Relaxed structures from a DFT study of interstitial F at the (131) twin boundary in C54 TiSi2

They can include metastable forms and reference structures, such as a clean host or a free molecule. Learned potentials proposed many of the starting structures, and made any amorphous part.

A slab (FSi96Ti48), relaxed in r2SCAN with the first 24 atoms held:
145
Lattice="6.2638 7.4844 0 -3.5063 7.4844 0 0 0 38.73" pbc="T T F"
Si 1.315 4.378 17.936
Si 2.694 11.862 17.936
Ti 0.093 6.913 18.009
Ti 4.978 6.913 18.009
Si -1.007 9.375 18.069
Si 3.877 9.375 18.069
Si -2.359 6.437 18.291
Si 2.526 6.437 18.291
Si 0.026 1.689 18.4
Si 1.405 9.173 18.4
Ti -1.11 4.064 18.481
Ti 0.269 11.548 18.481
Ti 1.395 2.971 20.236
Si 0.334 5.364 20.227
Ti 2.774 10.455 20.236
Si 1.713 12.848 20.227
Si -0.907 8.068 20.274
Si 3.978 8.069 20.274
Si 0.205 0.783 20.758
Ti -2.143 5.876 20.789
Ti 2.742 5.876 20.789
Si 1.584 8.267 20.758
Si -1.062 3.403 20.951
Si 0.317 10.887 20.951
Si 1.092 1.935 6.495
Ti -0.034 4.475 6.539
Si -1.267 6.989 6.533
Si 3.617 6.989 6.533
Si 2.471 9.419 6.495
Ti 1.345 11.96 6.538
Si 1.173 6.691 7.026
Si 2.551 14.175 7.026
Si 2.394 4.011 7.104
Ti 0.053 9.141 7.096
Ti 4.938 9.141 7.096
Si 3.773 11.495 7.105
Si -1.223 5.548 8.695
Si 3.662 5.548 8.695
Si -0.027 2.968 8.813
Ti -2.409 7.975 8.79
Ti 2.476 7.975 8.79
Si 1.352 10.452 8.813
Ti 1.215 5.13 9.306
Si -1.108 10.134 9.293
Si 3.777 10.134 9.293
Ti 2.594 12.614 9.306
Si 0.037 7.597 9.369
Si 4.922 7.597 9.369
Si -0.063 1.494 11.052
Ti -1.227 3.973 11.074
Si -2.404 6.454 11.095
Si 2.481 6.454 11.095
Si 1.316 8.979 11.052
Ti 0.151 11.457 11.074
Si 0.042 6.114 11.611
Si 4.927 6.114 11.611
Ti -1.122 8.591 11.649
Ti 3.763 8.591 11.649
Si 1.215 3.588 11.653
Si 2.594 11.073 11.653
Si 2.49 4.987 13.308
Si 3.868 12.472 13.308
Ti 1.314 7.462 13.361
Ti 6.199 7.462 13.361
Si 0.15 9.935 13.394
Si 5.035 9.935 13.394
Si 1.216 2.11 13.899
Ti 0.05 4.591 13.93
Si 2.595 9.594 13.899
Ti 1.429 12.075 13.93
Si -1.128 7.067 13.966
Si 3.757 7.067 13.966
Ti 2.49 3.461 15.626
Si 0.143 8.467 15.631
Si 5.027 8.467 15.631
Ti 3.869 10.945 15.626
Si 1.339 5.949 15.657
Si 2.718 13.433 15.657
Si 0.044 3.076 16.224
Si -1.095 5.59 16.16
Si 3.79 5.59 16.16
Si 1.423 10.56 16.224
Ti -2.293 8.087 16.255
Ti 2.592 8.087 16.256
Ti 0.247 6.984 22.456
Ti 5.132 6.984 22.455
Si -0.93 9.443 22.499
Si 3.954 9.443 22.499
Si 1.447 4.513 22.566
Si 2.825 11.997 22.565
Ti 0.142 2.383 23.06
Si -1.002 4.841 23.061
Si 3.884 4.842 23.062
Si -2.202 7.375 23.123
Si 2.683 7.375 23.124
Ti 1.52 9.868 23.061
Ti 2.595 3.524 24.822
Si 1.422 5.993 24.793
Si 0.265 8.529 24.841
Si 5.149 8.532 24.841
Ti 3.972 11.008 24.822
Si 2.8 13.477 24.793
Si -2.179 8.864 25.34
Si 2.705 8.864 25.342
Si 0.153 3.907 25.41
Ti -1.022 6.393 25.377
Ti 3.864 6.395 25.38
Si 1.532 11.393 25.413
Si -1.117 2.518 27.071
Si -2.291 5.044 27.123
Si 2.597 5.041 27.125
Ti -3.458 7.525 27.083
Ti 1.428 7.524 27.086
Si 0.262 10.002 27.07
Si 0.153 5.381 27.635
Si 1.532 12.874 27.648
Ti 1.327 2.904 27.661
Si -1.019 7.921 27.694
Si 3.87 7.916 27.693
Ti 2.705 10.389 27.664
Ti -1.111 4.068 29.432
Si -2.3 6.526 29.37
Si 2.596 6.525 29.381
Ti 0.273 11.54 29.424
Si 0.063 1.595 29.455
Si 1.444 9.069 29.455
Ti 0.142 6.895 29.899
Ti 5.032 6.91 29.945
Si -0.98 9.378 29.931
Si 3.906 9.39 29.926
Si 1.337 4.468 30.04
Si 2.707 11.958 30.052
Si 0.067 2.962 31.639
Ti -2.285 8.07 31.649
Ti 2.607 8.079 31.649
Si 1.44 10.414 31.631
Si -1.157 5.644 31.728
Si 3.732 5.622 31.702
Si 1.238 5.963 32.162
Si 0.136 8.268 32.224
Si 5.027 8.372 32.24
Ti 3.893 10.898 32.214
Si 2.657 13.412 32.208
Ti 2.526 3.431 32.399
F 2.563 3.466 34.179

A slab (FSi96Ti48), relaxed in r2SCAN with the first 24 atoms held:
145
Lattice="6.2638 7.4844 0 -3.5063 7.4844 0 0 0 38.73" pbc="T T F"
Si 1.315 4.378 17.936
Si 2.694 11.862 17.936
Ti 0.093 6.913 18.009
Ti 4.978 6.913 18.009
Si -1.007 9.375 18.069
Si 3.877 9.375 18.069
Si -2.359 6.437 18.291
Si 2.526 6.437 18.291
Si 0.026 1.689 18.4
Si 1.405 9.173 18.4
Ti -1.11 4.064 18.481
Ti 0.269 11.548 18.481
Ti 1.395 2.971 20.236
Si 0.334 5.364 20.227
Ti 2.774 10.455 20.236
Si 1.713 12.848 20.227
Si -0.907 8.068 20.274
Si 3.978 8.069 20.274
Si 0.205 0.783 20.758
Ti -2.143 5.876 20.789
Ti 2.742 5.876 20.789
Si 1.584 8.267 20.758
Si -1.062 3.403 20.951
Si 0.317 10.887 20.951
Si 1.093 1.935 6.495
Ti -0.033 4.475 6.538
Si -1.266 6.988 6.533
Si 3.618 6.988 6.533
Si 2.472 9.419 6.495
Ti 1.346 11.959 6.538
Si 1.173 6.691 7.025
Si 2.552 14.175 7.025
Si 2.395 4.011 7.104
Ti 0.054 9.141 7.095
Ti 4.939 9.141 7.095
Si 3.774 11.495 7.104
Si -1.222 5.548 8.694
Si 3.663 5.548 8.694
Si -0.026 2.967 8.812
Ti -2.408 7.975 8.79
Ti 2.477 7.975 8.79
Si 1.353 10.452 8.812
Ti 1.216 5.13 9.306
Si -1.107 10.134 9.293
Si 3.778 10.134 9.293
Ti 2.595 12.614 9.306
Si 0.038 7.597 9.369
Si 4.923 7.597 9.369
Si -0.062 1.494 11.051
Ti -1.227 3.973 11.073
Si -2.403 6.454 11.095
Si 2.482 6.454 11.095
Si 1.317 8.979 11.051
Ti 0.152 11.457 11.073
Si 0.043 6.114 11.611
Si 4.928 6.114 11.611
Ti -1.121 8.591 11.649
Ti 3.764 8.591 11.649
Si 1.216 3.588 11.653
Si 2.594 11.072 11.653
Si 2.49 4.987 13.308
Si 3.869 12.472 13.308
Ti 1.315 7.462 13.361
Ti 6.2 7.462 13.361
Si 0.15 9.935 13.394
Si 5.035 9.935 13.394
Si 1.216 2.11 13.899
Ti 0.051 4.591 13.93
Si 2.595 9.594 13.899
Ti 1.43 12.075 13.93
Si -1.127 7.067 13.966
Si 3.758 7.067 13.966
Ti 2.49 3.461 15.626
Si 0.143 8.467 15.631
Si 5.028 8.467 15.632
Ti 3.869 10.945 15.626
Si 1.339 5.949 15.657
Si 2.718 13.433 15.657
Si 0.044 3.076 16.224
Si -1.095 5.59 16.16
Si 3.79 5.59 16.16
Si 1.423 10.56 16.224
Ti -2.293 8.087 16.256
Ti 2.592 8.087 16.255
Ti 0.247 6.983 22.456
Ti 5.132 6.984 22.456
Si -0.931 9.441 22.496
Si 3.955 9.442 22.501
Si 1.448 4.509 22.563
Si 2.825 11.996 22.565
Ti 0.141 2.382 23.061
Si -1.001 4.84 23.062
Si 3.883 4.84 23.062
Si -2.202 7.377 23.126
Si 2.683 7.375 23.123
Ti 1.52 9.867 23.059
Ti 2.594 3.526 24.826
Si 1.42 5.995 24.797
Si 0.267 8.528 24.841
Si 5.152 8.529 24.844
Ti 3.974 11.006 24.821
Si 2.8 13.477 24.792
Si -2.178 8.864 25.34
Si 2.704 8.861 25.337
Si 0.152 3.908 25.413
Ti -1.022 6.391 25.371
Ti 3.862 6.391 25.375
Si 1.533 11.389 25.406
Si -1.115 2.511 27.067
Si -2.29 5.038 27.119
Si 2.593 5.052 27.133
Ti -3.452 7.522 27.091
Ti 1.428 7.527 27.09
Si 0.263 10.002 27.07
Si 0.149 5.391 27.647
Si 1.537 12.87 27.618
Ti 1.323 2.907 27.671
Si -1.017 7.913 27.682
Si 3.876 7.912 27.686
Ti 2.712 10.374 27.659
Ti -1.119 4.058 29.426
Si -2.279 6.534 29.369
Si 2.6 6.558 29.388
Si 1.442 9.051 29.412
Ti 0.253 11.571 29.399
Si 0.046 1.569 29.451
Ti 0.149 6.92 29.944
Ti 5.046 6.892 29.938
Si -0.99 9.402 29.946
Si 3.883 9.358 29.951
Si 2.704 11.947 29.956
Si 1.323 4.493 30.068
Si 1.34 10.527 31.494
Si 0.062 2.979 31.554
Ti -2.332 8.05 31.645
Si -1.082 5.621 31.733
Si 3.665 5.628 31.737
Ti 2.621 8.154 31.824
Ti 2.492 3.43 32.216
Si 1.282 5.953 32.241
Si 0.087 8.385 32.222
Ti 3.826 10.822 32.19
Si 2.827 13.15 32.175
Si 5.022 7.464 32.606
F 3.236 9.485 33.424

A slab (FSi96Ti48), relaxed in r2SCAN with the first 24 atoms held:
145
Lattice="6.2638 7.4844 0 -3.5063 7.4844 0 0 0 38.73" pbc="T T F"
Si 1.315 4.378 17.936
Si 2.694 11.862 17.936
Ti 0.093 6.913 18.009
Ti 4.978 6.913 18.009
Si -1.007 9.375 18.069
Si 3.877 9.375 18.069
Si -2.359 6.437 18.291
Si 2.526 6.437 18.291
Si 0.026 1.689 18.4
Si 1.405 9.173 18.4
Ti -1.11 4.064 18.481
Ti 0.269 11.548 18.481
Ti 1.395 2.971 20.236
Si 0.334 5.364 20.227
Ti 2.774 10.455 20.236
Si 1.713 12.848 20.227
Si -0.907 8.068 20.274
Si 3.978 8.069 20.274
Si 0.205 0.783 20.758
Ti -2.143 5.876 20.789
Ti 2.742 5.876 20.789
Si 1.584 8.267 20.758
Si -1.062 3.403 20.951
Si 0.317 10.887 20.951
F -0.88 5.79 5.101
Si -1.261 7.053 6.375
Si 1.097 1.935 6.501
Ti -0.038 4.49 6.482
Si 2.481 9.393 6.464
Ti 1.347 11.951 6.54
Si 3.639 6.983 6.571
Si 2.646 14.134 6.954
Si 2.39 4.002 7.064
Si 1.19 6.685 7.072
Ti 0.056 9.126 7.085
Ti 4.952 9.129 7.11
Si 3.753 11.459 7.16
Si -1.224 5.569 8.62
Si 3.658 5.531 8.7
Si -0.027 2.971 8.815
Ti -2.415 7.983 8.812
Ti 2.479 7.979 8.798
Si 1.347 10.447 8.813
Ti 1.219 5.122 9.319
Si -1.102 10.14 9.284
Si 3.774 10.135 9.304
Ti 2.597 12.62 9.307
Si 0.033 7.59 9.358
Si 4.925 7.592 9.377
Si 1.317 8.982 11.049
Si -0.067 1.499 11.058
Ti -1.223 3.979 11.068
Si -2.403 6.451 11.097
Si 2.483 6.453 11.094
Ti 0.152 11.458 11.069
Si 0.046 6.117 11.603
Si 4.925 6.112 11.617
Ti -1.126 8.591 11.64
Ti 3.762 8.589 11.649
Si 1.216 3.59 11.656
Si 2.595 11.074 11.656
Si 2.49 4.986 13.31
Si 3.868 12.474 13.308
Ti 1.314 7.461 13.358
Ti 6.2 7.462 13.361
Si 0.148 9.935 13.391
Si 5.032 9.937 13.395
Si 1.212 2.111 13.901
Ti 0.05 4.591 13.931
Si 2.592 9.593 13.9
Ti 1.429 12.073 13.934
Si -1.127 7.067 13.963
Si 3.757 7.066 13.966
Ti 2.49 3.461 15.625
Si 0.143 8.466 15.629
Si 5.027 8.467 15.63
Ti 3.868 10.945 15.627
Si 1.339 5.949 15.657
Si 2.718 13.434 15.657
Si 0.043 3.076 16.224
Si -1.095 5.59 16.159
Si 3.79 5.59 16.16
Si 1.422 10.559 16.224
Ti -2.293 8.087 16.255
Ti 2.592 8.087 16.256
Ti 0.247 6.984 22.455
Ti 5.132 6.984 22.455
Si -0.931 9.443 22.499
Si 3.954 9.443 22.499
Si 1.446 4.512 22.565
Si 2.825 11.997 22.565
Ti 0.142 2.383 23.061
Si -1.002 4.841 23.062
Si 3.883 4.841 23.062
Si -2.202 7.376 23.123
Si 2.683 7.376 23.123
Ti 1.521 9.868 23.061
Ti 2.594 3.526 24.824
Si 1.421 5.994 24.792
Si 0.266 8.53 24.842
Si 5.15 8.531 24.842
Ti 3.972 11.01 24.824
Si 2.8 13.479 24.792
Si -2.18 8.864 25.34
Si 2.705 8.864 25.34
Si 0.153 3.91 25.412
Ti -1.021 6.394 25.377
Ti 3.864 6.394 25.377
Si 1.532 11.395 25.412
Si -1.116 2.518 27.073
Si -2.292 5.047 27.125
Si 2.593 5.047 27.125
Ti -3.456 7.523 27.082
Ti 1.429 7.523 27.082
Si 0.263 10.002 27.073
Si 0.149 5.389 27.642
Si 1.527 12.873 27.642
Ti 1.329 2.906 27.66
Si -1.017 7.915 27.689
Si 3.868 7.915 27.689
Ti 2.707 10.39 27.66
Si 0.066 1.583 29.442
Ti -1.116 4.066 29.436
Si -2.295 6.534 29.37
Si 2.59 6.534 29.37
Si 1.444 9.068 29.442
Ti 0.263 11.55 29.436
Ti 0.144 6.908 29.94
Ti 5.029 6.908 29.94
Si -0.979 9.385 29.92
Si 3.906 9.385 29.92
Si 1.332 4.484 30.04
Si 2.711 11.968 30.04
Si 0.065 2.947 31.633
Ti -2.279 8.081 31.645
Ti 2.606 8.081 31.645
Si 1.444 10.431 31.633
Si -1.158 5.635 31.718
Si 3.727 5.635 31.718
Ti 2.522 3.412 32.198
Si 1.284 5.927 32.206
Si 0.14 8.349 32.238
Si 5.025 8.349 32.238
Ti 3.901 10.896 32.198
Si 2.663 13.411 32.206

A slab (FSi96Ti48), relaxed in r2SCAN with the first 24 atoms held:
145
Lattice="6.2638 7.4844 0 -3.5063 7.4844 0 0 0 38.73" pbc="T T F"
Si 1.315 4.378 17.936
Si 2.694 11.862 17.936
Ti 0.093 6.913 18.009
Ti 4.978 6.913 18.009
Si -1.007 9.375 18.069
Si 3.877 9.375 18.069
Si -2.359 6.437 18.291
Si 2.526 6.437 18.291
Si 0.026 1.689 18.4
Si 1.405 9.173 18.4
Ti -1.11 4.064 18.481
Ti 0.269 11.548 18.481
Ti 1.395 2.971 20.236
Si 0.334 5.364 20.227
Ti 2.774 10.455 20.236
Si 1.713 12.848 20.227
Si -0.907 8.068 20.274
Si 3.978 8.069 20.274
Si 0.205 0.783 20.758
Ti -2.143 5.876 20.789
Ti 2.742 5.876 20.789
Si 1.584 8.267 20.758
Si -1.062 3.403 20.951
Si 0.317 10.887 20.951
Si 1.092 1.936 6.495
Ti -0.034 4.476 6.539
Si -1.268 6.989 6.534
Si 3.617 6.989 6.534
Si 2.471 9.42 6.495
Ti 1.345 11.96 6.539
Si 1.172 6.691 7.026
Si 2.551 14.175 7.026
Si 2.394 4.011 7.105
Ti 0.053 9.141 7.096
Ti 4.938 9.141 7.096
Si 3.773 11.495 7.105
Si -1.223 5.549 8.695
Si 3.662 5.548 8.695
Si -0.027 2.968 8.813
Ti -2.409 7.976 8.791
Ti 2.476 7.976 8.791
Si 1.352 10.452 8.813
Ti 1.215 5.13 9.306
Si -1.108 10.134 9.293
Si 3.777 10.134 9.293
Ti 2.594 12.614 9.306
Si 0.037 7.598 9.37
Si 4.922 7.598 9.37
Si -0.063 1.495 11.052
Ti -1.227 3.973 11.074
Si -2.404 6.454 11.096
Si 2.481 6.454 11.096
Si 1.316 8.979 11.052
Ti 0.151 11.457 11.074
Si 0.042 6.115 11.611
Si 4.927 6.115 11.611
Ti -1.122 8.591 11.649
Ti 3.763 8.591 11.649
Si 1.215 3.588 11.654
Si 2.594 11.073 11.654
Si 2.49 4.987 13.308
Si 3.868 12.472 13.308
Ti 1.314 7.462 13.361
Ti 6.199 7.462 13.361
Si 0.149 9.935 13.394
Si 5.034 9.935 13.395
Si 1.216 2.11 13.899
Ti 0.05 4.591 13.931
Si 2.595 9.594 13.899
Ti 1.429 12.076 13.931
Si -1.128 7.067 13.966
Si 3.757 7.067 13.967
Ti 2.49 3.461 15.626
Si 0.143 8.467 15.631
Si 5.027 8.467 15.631
Ti 3.869 10.945 15.626
Si 1.339 5.949 15.657
Si 2.718 13.433 15.657
Si 0.044 3.076 16.224
Si -1.095 5.59 16.16
Si 3.79 5.59 16.16
Si 1.423 10.56 16.224
Ti -2.293 8.087 16.256
Ti 2.592 8.087 16.256
Ti 0.247 6.984 22.454
Ti 5.132 6.984 22.455
Si -0.93 9.443 22.498
Si 3.954 9.444 22.5
Si 1.446 4.513 22.565
Si 2.824 11.997 22.564
Ti 0.142 2.384 23.061
Si -1.003 4.841 23.06
Si 3.882 4.842 23.061
Si -2.201 7.375 23.121
Si 2.683 7.376 23.121
Ti 1.52 9.869 23.063
Ti 2.594 3.527 24.824
Si 1.421 5.997 24.789
Si 0.267 8.529 24.843
Si 5.153 8.529 24.84
Ti 3.972 11.008 24.822
Si 2.799 13.479 24.791
Si -2.178 8.865 25.339
Si 2.705 8.861 25.337
Si 0.153 3.912 25.409
Ti -1.023 6.394 25.375
Ti 3.862 6.395 25.378
Si 1.532 11.395 25.411
Si -1.113 2.515 27.068
Si 2.592 5.048 27.13
Si -2.297 5.05 27.118
Ti -3.453 7.522 27.08
Ti 1.433 7.522 27.084
Si 0.259 10 27.067
Si 0.146 5.39 27.63
Ti 1.328 2.905 27.66
Si -1.016 7.918 27.691
Si 3.875 7.913 27.682
Ti 2.706 10.385 27.66
Si 1.52 12.884 27.65
Si 0.064 1.593 29.442
Ti -1.1 4.071 29.423
Si -2.291 6.538 29.366
Si 2.608 6.536 29.36
Si 1.429 9.052 29.423
Ti 0.247 11.526 29.419
Ti 0.153 6.902 29.935
Si -0.998 9.37 29.937
Si 3.88 9.395 29.893
Si 2.709 11.922 29.933
Si 1.346 4.503 30.026
Ti 5.038 6.936 30.07
Si 0.063 3.025 31.598
Ti 2.585 8.069 31.633
Si 1.414 10.413 31.628
Si -1.104 5.635 31.738
Si 3.642 5.607 31.706
Ti -2.306 8.061 31.679
Si 2.682 13.14 32.001
Ti 2.507 3.403 32.21
Si 0.115 8.33 32.24
Si 4.963 8.559 32.245
Ti 3.871 10.903 32.156
Si 1.274 5.935 32.26
F -0.16 0.645 33.484
